Relaxed surfaces of CoNiBe2 (P4/mmm)

Miller indices refer to the conventional cell with roughly a = 3.6 Å, c = 2.6 Å. A slab's termination, or an adsorbate's site, needn't be the most stable one. Unless it was free, the lattice is the bulk crystal's, which may come from another functional.

A (100) slab (8 Be, 4 Co and 4 Ni atoms), relaxed in r2SCAN with the first 8 atoms held:
16
Lattice="2.5973 0 0 0 3.627 0 0 0 26.7145" pbc="T T F"
Be 1.299 0 10.637
Ni 0 1.814 10.637
Co 0 0 12.451
Be 1.299 1.814 12.451
Be 1.299 0 14.264
Ni 0 1.814 14.264
Co 0 0 16.078
Be 1.299 1.814 16.078
Ni 0 1.814 7.034
Be 1.299 0 7.085
Co 0 0 8.83
Be 1.299 1.814 8.825
Be 1.299 0 17.886
Ni 0 1.814 17.892
Co 0 0 19.667
Be 1.299 1.814 19.699

A (110) slab (12 Be, 6 Co and 6 Ni atoms), relaxed in r2SCAN with the first 8 atoms held:
24
Lattice="2.5973 0 0 0 5.1294 0 0 0 28.1257" pbc="T T F"
Co 0 0 12.139
Ni 0 2.565 12.139
Be 1.299 1.282 13.422
Be 1.299 3.847 13.422
Ni 0 0 14.704
Co 0 2.565 14.704
Be 1.299 1.282 15.986
Be 1.299 3.847 15.986
Co 0 0 7.085
Ni 0 2.565 7.062
Be 1.299 1.291 8.314
Be 1.299 3.838 8.314
Ni 0 0 9.587
Co 0 2.565 9.594
Be 1.299 1.28 10.868
Be 1.299 3.849 10.868
Co 0 0 17.27
Ni 0 2.565 17.276
Be 1.299 1.261 18.548
Be 1.299 3.869 18.548
Co 0 2.565 19.837
Ni 0 0 19.905
Be 1.299 1.35 20.971
Be 1.299 3.779 20.971

A (001) slab (12 Be, 6 Co and 6 Ni atoms), relaxed in r2SCAN with the first 8 atoms held:
24
Lattice="3.627 0 0 0 3.627 0 0 0 28.3052" pbc="T T F"
Be 1.814 0 12.205
Be 0 1.814 12.205
Co 0 0 13.503
Ni 1.814 1.814 13.503
Be 1.814 0 14.802
Be 0 1.814 14.802
Co 0 0 16.101
Ni 1.814 1.814 16.101
Be 1.814 0 7.163
Be 0 1.814 7.163
Co 0 0 8.264
Ni 1.814 1.814 8.299
Be 1.814 0 9.615
Be 0 1.814 9.615
Co 0 0 10.893
Ni 1.814 1.814 10.914
Be 1.814 0 17.39
Be 0 1.814 17.39
Co 0 0 18.693
Ni 1.814 1.814 18.675
Be 1.814 0 19.983
Be 0 1.814 19.983
Co 0 0 21.231
Ni 1.814 1.814 21.233

A (111) slab (14 Be, 7 Co and 7 Ni atoms), relaxed in r2SCAN:
28
Lattice="4.4611 0 0 1.5122 4.197 0 0 0 24.9696" pbc="T T F"
Ni 2.96 2.079 7.036
Be 5.192 2.134 7.037
Be 3.767 4.162 7.037
Co 0.025 0.017 7.054
Ni 1.465 1.029 8.839
Be 3.696 1.053 8.839
Be 2.244 3.12 8.839
Co 4.473 3.143 8.832
Co 2.95 2.073 10.659
Be 5.179 2.07 10.657
Be 3.703 4.17 10.657
Ni 5.931 4.167 10.661
Co 1.437 1.009 12.485
Be 3.667 1.009 12.485
Be 2.193 3.108 12.485
Ni 4.423 3.108 12.485
Ni 2.916 2.049 14.308
Be 5.144 2.046 14.313
Be 3.668 4.146 14.313
Co 5.896 4.143 14.311
Ni 1.408 0.989 16.131
Be 3.638 0.965 16.131
Be 2.142 3.096 16.131
Co 4.373 3.073 16.137
Co 2.849 2.002 17.916
Be 5.079 2.054 17.933
Be 3.654 4.082 17.933
Ni 5.887 4.136 17.934

A (210) slab (14 Be, 7 Co and 7 Ni atoms), relaxed in r2SCAN with the first 12 atoms held:
28
Lattice="2.5973 0 0 0 8.1102 0 0 0 24.5633" pbc="T T F"
Be 1.299 0 10.254
Ni 0 4.055 10.254
Be 1.299 2.433 11.065
Co 0 6.488 11.065
Ni 0 0.811 11.876
Be 1.299 4.866 11.876
Co 0 3.244 12.687
Be 1.299 7.299 12.687
Be 1.299 1.622 13.498
Ni 0 5.677 13.498
Co 0 0 14.309
Be 1.299 4.055 14.309
Ni 0 2.527 7.103
Be 1.299 6.347 7.163
Co 0 4.805 7.819
Be 1.299 0.863 7.852
Ni 0 7.329 8.561
Be 1.299 3.209 8.706
Be 1.299 5.683 9.416
Co 0 1.599 9.452
Ni 0 2.452 15.124
Be 1.299 6.504 15.168
Be 1.299 0.812 15.867
Co 0 4.844 15.959
Be 1.299 3.263 16.764
Ni 0 7.349 16.805
Co 0 1.554 17.437
Be 1.299 5.703 17.374

A (221) slab (36 Be, 18 Co and 18 Ni atoms), relaxed in r2SCAN:
72
Lattice="5.1294 0 0 0 11.5865 0 0 0 24.3685" pbc="T T F"
Be 1.335 0.505 7.175
Be 3.794 0.505 7.175
Ni 0 10.449 7.62
Ni 2.565 4.737 7.707
Co 0 4.774 7.744
Co 2.565 10.402 7.656
Be 1.332 2.948 8.151
Be 3.797 2.948 8.151
Be 1.218 8.66 8.183
Be 3.911 8.66 8.183
Co 2.565 1.218 8.724
Ni 0 1.27 8.679
Co 0 6.89 8.724
Ni 2.565 7.001 8.7
Be 1.26 11.063 9.312
Be 3.869 11.063 9.312
Be 1.331 5.256 9.416
Be 3.798 5.256 9.416
Ni 0 3.522 9.871
Co 2.565 3.497 9.896
Co 0 9.295 9.87
Ni 2.565 9.304 9.862
Be 1.287 7.576 10.43
Be 3.842 7.576 10.43
Be 1.269 1.784 10.468
Be 3.86 1.784 10.468
Co 0 0.049 11.035
Ni 2.565 0.058 11.027
Ni 0 5.866 11.072
Co 2.565 5.857 11.091
Be 1.28 4.113 11.609
Be 3.849 4.113 11.609
Be 1.281 9.893 11.567
Be 3.848 9.893 11.567
Co 0 2.387 12.184
Ni 2.565 2.387 12.184
Ni 0 8.18 12.184
Co 2.565 8.18 12.184
Be 1.28 0.662 12.76
Be 3.849 0.662 12.76
Be 1.281 6.468 12.802
Be 3.848 6.468 12.802
Co 0 4.726 13.333
Ni 2.565 4.716 13.341
Ni 0 10.495 13.297
Co 2.565 10.504 13.278
Be 1.269 2.991 13.9
Be 3.86 2.991 13.9
Be 1.287 8.785 13.938
Be 3.842 8.785 13.938
Ni 0 1.253 14.497
Co 2.565 1.277 14.473
Co 0 7.066 14.499
Ni 2.565 7.057 14.506
Be 1.331 11.105 14.953
Be 3.798 11.105 14.953
Be 1.26 5.298 15.057
Be 3.869 5.298 15.057
Co 2.565 3.556 15.645
Co 0 9.471 15.645
Ni 0 3.504 15.689
Ni 2.565 9.359 15.668
Be 1.332 1.826 16.218
Be 3.797 1.826 16.218
Be 1.218 7.7 16.185
Be 3.911 7.7 16.185
Co 0 0 16.624
Ni 2.565 0.037 16.662
Ni 0 5.912 16.748
Co 2.565 5.958 16.712
Be 1.335 4.27 17.194
Be 3.794 4.27 17.194

A (112) slab (36 Be, 18 Co and 18 Ni atoms), relaxed in r2SCAN:
72
Lattice="5.1294 0 0 0 11.4989 0 0 0 24.4473" pbc="T T F"
Co 2.565 9.139 7.151
Ni 0 9.231 7.157
Be 1.29 5.328 7.736
Be 3.84 5.328 7.736
Be 1.327 10.894 7.67
Be 3.802 10.894 7.67
Co 0 7.014 8.119
Ni 2.565 6.994 8.121
Co 0 1.103 8.227
Ni 2.565 1.153 8.217
Be 1.266 2.916 8.716
Be 3.864 2.916 8.716
Be 1.286 8.69 8.839
Be 3.843 8.69 8.839
Ni 0 4.626 9.276
Co 2.565 4.609 9.264
Ni 0 10.401 9.396
Co 2.565 10.391 9.388
Be 1.284 6.385 9.842
Be 3.845 6.385 9.842
Be 1.301 0.627 9.947
Be 3.829 0.627 9.947
Co 0 2.357 10.456
Ni 2.565 2.375 10.474
Co 0 8.094 10.517
Ni 2.565 8.1 10.523
Be 1.275 4.086 11.039
Be 3.854 4.086 11.039
Be 1.285 9.823 11.114
Be 3.845 9.823 11.114
Ni 0 5.82 11.606
Co 2.565 5.814 11.596
Ni 0 0.06 11.67
Co 2.565 0.06 11.676
Be 1.282 1.789 12.224
Be 3.847 1.789 12.224
Be 1.282 7.539 12.224
Be 3.847 7.539 12.224
Co 0 3.518 12.772
Ni 2.565 3.518 12.777
Ni 2.565 9.258 12.842
Co 0 9.264 12.851
Be 1.28 5.255 13.334
Be 3.849 5.255 13.334
Be 1.29 10.992 13.408
Be 3.84 10.992 13.408
Ni 0 6.978 13.924
Co 2.565 6.983 13.93
Ni 0 1.203 13.973
Co 2.565 1.222 13.992
Be 1.264 2.951 14.501
Be 3.865 2.951 14.501
Be 1.28 8.692 14.606
Be 3.849 8.692 14.606
Co 0 4.686 15.059
Ni 2.565 4.676 15.052
Co 0 10.469 15.184
Ni 2.565 10.451 15.171
Be 1.279 6.387 15.609
Be 3.851 6.387 15.609
Be 1.299 0.662 15.731
Be 3.83 0.662 15.731
Ni 0 2.426 16.231
Co 2.565 2.476 16.22
Ni 0 8.084 16.327
Co 2.565 8.064 16.328
Be 1.275 9.75 16.711
Be 3.854 9.75 16.711
Be 1.238 4.183 16.777
Be 3.892 4.183 16.777
Ni 2.565 5.846 17.29
Co 0 5.938 17.296

A (310) slab (18 Be, 9 Co and 9 Ni atoms), relaxed in r2SCAN with the first 14 atoms held:
36
Lattice="2.5973 0 0 0 11.4696 0 0 0 24.3426" pbc="T T F"
Be 1.299 1.72 10.451
Be 1.299 7.455 10.451
Ni 0 0 11.024
Co 0 5.735 11.024
Be 1.299 4.014 11.598
Be 1.299 9.749 11.598
Co 0 2.294 12.171
Ni 0 8.029 12.171
Be 1.299 0.573 12.745
Be 1.299 6.308 12.745
Ni 0 4.588 13.318
Co 0 10.323 13.318
Be 1.299 2.867 13.892
Be 1.299 8.602 13.892
Be 1.299 0.554 7.18
Ni 0 10.32 7.625
Co 0 4.647 7.705
Be 1.299 2.865 8.135
Be 1.299 8.588 8.253
Co 0 1.188 8.709
Ni 0 6.85 8.692
Be 1.299 10.9 9.31
Be 1.299 5.153 9.365
Ni 0 3.429 9.873
Co 0 9.166 9.893
Ni 0 1.154 14.451
Co 0 6.896 14.465
Be 1.299 5.179 14.98
Be 1.299 10.883 15.027
Co 0 3.465 15.621
Ni 0 9.14 15.679
Be 1.299 1.79 16.145
Be 1.299 7.41 16.15
Co 0 0.068 16.683
Ni 0 5.65 16.655
Be 1.299 9.938 17.2

A (211) slab (32 Be, 16 Co and 16 Ni atoms), relaxed in r2SCAN:
64
Lattice="4.4611 0 0 -1.5877 11.1341 0 0 0 25.0264" pbc="T T F"
Co 4.395 0.005 7.129
Be 2.146 0.012 7.154
Ni 1.39 9.185 7.729
Ni -0.102 3.562 7.79
Be -0.835 9.165 7.763
Be 2.144 3.486 7.852
Be 0.829 1.626 8.358
Co 3.019 1.574 8.373
Co -0.047 7.173 8.391
Be 2.195 7.228 8.393
Ni 2.91 5.221 8.986
Be 0.707 5.168 9.068
Be 2.099 10.725 9.121
Ni -0.138 10.768 9.129
Co 1.422 3.193 9.789
Be 3.63 3.225 9.782
Be 0.659 8.771 9.755
Co 2.893 8.762 9.781
Be -0.82 6.773 10.428
Ni 1.413 6.785 10.431
Ni -0.038 1.229 10.464
Be 2.203 1.224 10.457
Co -0.056 4.807 11.128
Be 2.178 4.813 11.101
Co 1.36 10.366 11.149
Be -0.878 10.374 11.165
Be 0.665 2.819 11.849
Ni 2.901 2.828 11.837
Ni -0.108 8.386 11.815
Be 2.123 8.386 11.828
Co 1.43 0.846 12.53
Be 3.658 0.84 12.523
Be 0.652 6.409 12.504
Co 2.88 6.403 12.496
Ni 1.409 4.421 13.189
Be 3.645 4.43 13.178
Be 0.6 9.997 13.198
Ni 2.83 9.997 13.211
Co -0.095 2.442 13.898
Be 2.132 2.436 13.926
Be -0.861 8.01 13.861
Co 1.363 8.017 13.877
Be 0.669 0.476 14.599
Ni 2.897 0.464 14.595
Ni -0.113 6.02 14.563
Be 2.107 6.025 14.569
Be 0.68 4.025 15.244
Co 2.888 4.056 15.237
Co -0.171 9.622 15.245
Be 2.063 9.612 15.272
Ni 2.86 7.615 15.898
Be 0.623 7.659 15.906
Ni 1.4 2.028 16.04
Be 3.603 2.081 15.958
Be 2.115 0.021 16.634
Co 4.357 0.076 16.636
Be 3.481 5.623 16.668
Co 1.291 5.675 16.653
Ni -0.049 3.687 17.236
Be 2.166 3.763 17.175
Be -0.904 9.218 17.263
Ni 1.332 9.198 17.298
Co -0.085 7.244 17.897
Be 2.164 7.237 17.872

A (102) slab (36 Be, 18 Co and 18 Ni atoms), relaxed in r2SCAN:
72
Lattice="7.254 0 0 0 7.705 0 0 0 25.0238" pbc="T T F"
Be 7.242 2.154 7.245
Ni 1.83 5.846 7.21
Be 1.788 0.416 7.698
Co 3.584 4.221 7.734
Co 0.055 4.301 7.685
Be 5.451 0.545 7.788
Ni 1.85 2.57 8.21
Ni 5.396 2.67 8.194
Be 3.672 6.477 8.252
Be 7.226 6.468 8.274
Co 0.009 0.85 8.826
Co 3.611 0.903 8.791
Be 5.45 4.795 8.818
Be 1.81 4.678 8.964
Be 0.007 3.009 9.439
Be 3.619 3.016 9.519
Ni 1.815 6.869 9.463
Ni 5.445 6.896 9.452
Be 5.43 1.354 10.036
Be 1.814 1.322 10.064
Co 3.652 5.184 10.058
Co 7.233 5.166 10.071
Ni 1.806 3.448 10.726
Ni 5.446 3.484 10.683
Be 0.001 7.3 10.694
Be 3.628 7.327 10.657
Co 3.626 1.749 11.293
Co 7.249 1.75 11.277
Be 1.815 5.589 11.291
Be 5.44 5.62 11.304
Ni 1.814 0.035 11.889
Ni 5.44 0.06 11.895
Be 3.635 3.903 11.9
Be 7.246 3.899 11.909
Be 1.81 2.165 12.529
Be 5.437 2.213 12.495
Co 0 6.036 12.519
Co 3.627 6.046 12.505
Be 0.008 0.475 13.124
Be 3.619 0.478 13.115
Ni 1.813 4.317 13.129
Ni 5.441 4.343 13.135
Co 3.622 2.628 13.747
Co 7.253 2.628 13.731
Be 1.813 6.463 13.72
Be 5.442 6.493 13.732
Ni 1.819 0.894 14.341
Ni 5.433 0.93 14.298
Be 3.628 4.783 14.329
Be 0.001 4.756 14.366
Be 1.803 3.024 14.988
Be 5.441 3.055 14.96
Co 0.025 6.899 14.966
Co 3.606 6.917 14.953
Be 7.246 1.361 15.505
Be 3.634 1.369 15.585
Ni 1.818 5.186 15.572
Ni 5.442 5.214 15.56
Be 5.437 7.405 16.06
Co 3.636 3.528 16.197
Co 7.238 3.475 16.233
Be 1.823 7.288 16.206
Be 3.599 5.615 16.75
Ni 1.769 1.707 16.83
Ni 5.477 1.808 16.814
Be 0.045 5.606 16.772
Be 1.824 3.833 17.236
Co 3.682 0.076 17.339
Co 7.211 0.157 17.29
Be 5.415 3.961 17.326
Be 3.615 2.224 17.779
Ni 5.457 6.237 17.813

A (311) slab (20 Be, 10 Co and 10 Ni atoms), relaxed in r2SCAN:
40
Lattice="4.4611 0 0 -0.0755 7.2999 0 0 0 23.4629" pbc="T T F"
Co 4.399 0.021 7.102
Be 2.153 0.052 7.121
Ni 4.379 3.658 7.101
Be 2.163 3.59 7.17
Be 0.844 1.849 8.009
Co 3.035 1.807 8.041
Ni 2.904 5.505 7.986
Be 0.704 5.484 8.068
Ni 1.466 0.021 9.133
Co 1.434 3.665 9.126
Be 3.645 3.69 9.12
Be 3.62 7.29 9.139
Be 2.213 1.849 10.149
Ni 4.437 1.852 10.149
Be 2.169 5.498 10.135
Co 4.399 5.495 10.167
Be 0.712 0.035 11.227
Co 2.947 0.026 11.21
Be 0.676 3.678 11.215
Ni 2.909 3.685 11.209
Be 3.673 1.858 12.236
Be 3.634 5.516 12.248
Co 1.438 1.868 12.253
Ni 1.401 5.509 12.254
Be 2.172 0.045 13.314
Ni 4.409 0.042 13.314
Be 2.141 3.695 13.327
Co 4.372 3.699 13.296
Be 0.69 1.904 14.324
Ni 2.92 1.872 14.33
Be 0.665 5.503 14.343
Co 2.876 5.529 14.337
Co 1.351 0.087 15.422
Be 3.606 3.71 15.395
Be 3.541 0.044 15.454
Ni 1.406 3.688 15.477
Be 2.233 1.842 16.342
Be 2.147 5.603 16.293
Co -0.013 1.873 16.361
Ni 4.392 5.536 16.362

A (100) slab (32 Be, 16 Co and 16 Ni atoms), relaxed in r2SCAN:
64
Lattice="2.5973 0 0 0 14.508 0 0 0 28.528" pbc="T T F"
Be 1.299 0.101 7.148
Ni 0 1.861 7.052
Be 1.299 3.683 7.13
Ni 0 5.477 7.158
Be 1.299 12.695 8.74
Be 1.299 1.812 8.829
Co 0 7.238 8.808
Be 1.299 9.021 8.828
Co 0 14.464 8.799
Co 0 3.638 8.869
Be 1.299 5.423 8.917
Co 0 10.843 8.862
Ni 0 1.808 10.634
Be 1.299 7.256 10.621
Ni 0 9.058 10.632
Be 1.299 10.871 10.647
Ni 0 12.681 10.588
Be 1.299 14.496 10.633
Be 1.299 3.626 10.663
Ni 0 5.446 10.69
Be 1.299 9.065 12.445
Co 0 10.875 12.446
Be 1.299 12.687 12.407
Co 0 14.5 12.433
Be 1.299 1.808 12.452
Co 0 3.627 12.466
Be 1.299 5.441 12.498
Co 0 7.254 12.457
Ni 0 12.693 14.232
Ni 0 1.809 14.264
Be 1.299 3.623 14.268
Ni 0 5.439 14.296
Be 1.299 7.251 14.277
Ni 0 9.063 14.264
Be 1.299 10.877 14.26
Be 1.299 14.505 14.251
Be 1.299 12.695 16.03
Co 0 0 16.071
Be 1.299 1.811 16.083
Co 0 3.621 16.082
Be 1.299 5.433 16.121
Co 0 7.246 16.095
Be 1.299 9.062 16.076
Co 0 10.881 16.062
Ni 0 12.7 17.838
Be 1.299 0.002 17.907
Ni 0 1.804 17.896
Be 1.299 3.617 17.881
Ni 0 5.427 17.94
Be 1.299 7.242 17.895
Ni 0 9.062 17.894
Be 1.299 10.88 17.865
Be 1.299 12.677 19.611
Be 1.299 1.767 19.7
Co 0 3.589 19.666
Co 0 7.21 19.729
Be 1.299 9.066 19.699
Co 0 10.892 19.659
Co 0 14.492 19.72
Be 1.299 5.441 19.788
Be 1.299 7.355 21.38
Be 1.299 10.937 21.398
Ni 0 12.731 21.37
Ni 0 9.115 21.476
